Relaxed crystal structures

UBr2Cl (P21/m), relaxed in r2SCAN+rVV10:
{"group": "P2_1/m", "cell": {"a": 7.534, "b": 4.379, "c": 7.984, "beta": 119.99}, "sites": [["U", "2e", 0.6724, 0.25, 0.3336], ["Cl", "2e", 0.0941, 0.25, 0.4094], ["Br", "2e", 0.2862, 0.25, 0.9126], ["Br", "2e", 0.6295, 0.25, 0.704]]}

PbUBr (P4/nmm), relaxed in r2SCAN+rVV10:
{"group": "P4/nmm", "origin": 2, "cell": {"a": 4.368, "c": 9.087}, "sites": [["Pb", "2a", 0.75, 0.25, 0], ["U", "2c", 0.25, 0.25, 0.2731], ["Br", "2c", 0.25, 0.25, 0.6208]]}

NaU2Br6 (P-3), relaxed in r2SCAN+rVV10:
{"group": "P-3", "cell": {"a": 8.045, "c": 4.503}, "sites": [["Na", "1a", 0, 0, 0], ["U", "2d", "1/3", "2/3", 0.2545], ["Br", "6g", 0.3824, 0.083, 0.2494]]}

CuUBr4 (C2/m), relaxed in r2SCAN+rVV10:
{"group": "C2/m", "cell": {"a": 12.533, "b": 9.243, "c": 8.584, "beta": 132.29}, "sites": [["Cu", "4i", 0.2336, 0, 0.1125], ["U", "4i", 0.2576, 0, 0.6306], ["Br", "4i", 0.0563, 0, 0.7414], ["Br", "4i", 0.4275, 0, 0.1078], ["Br", "8j", 0.2261, 0.3135, 0.6586]]}

LaCuBr4 (I41/amd), no spin, relaxed in r2SCAN+rVV10:
{"group": "I4_1/amd", "origin": 2, "cell": {"a": 9.364, "c": 8.61}, "sites": [["La", "4a", 0, 0.75, 0.125], ["Cu", "4b", 0, 0.25, 0.375], ["Br", "16h", 0, 0.063, 0.1852]]}

UBr3Cl (Imm2), relaxed in r2SCAN+rVV10:
{"group": "Imm2", "cell": {"a": 8.789, "b": 8.562, "c": 7.877}, "sites": [["U", "2a", 0, 0, 0], ["U", "2b", 0, 0.5, 0.7575], ["Cl", "4d", 0, 0.3067, 0.0643], ["Br", "4d", 0, 0.1883, 0.6695], ["Br", "4c", 0.3095, 0, 0.92], ["Br", "4c", 0.1892, 0, 0.3275]]}

UPuBr6 (P-6), relaxed in r2SCAN+rVV10:
{"group": "P-6", "cell": {"a": 7.893, "c": 4.411}, "sites": [["U", "1c", "1/3", "2/3", 0], ["Pu", "1f", "2/3", "1/3", 0.5], ["Br", "3j", 0.3858, 0.0854, 0], ["Br", "3k", 0.6162, 0.914, 0.5]]}
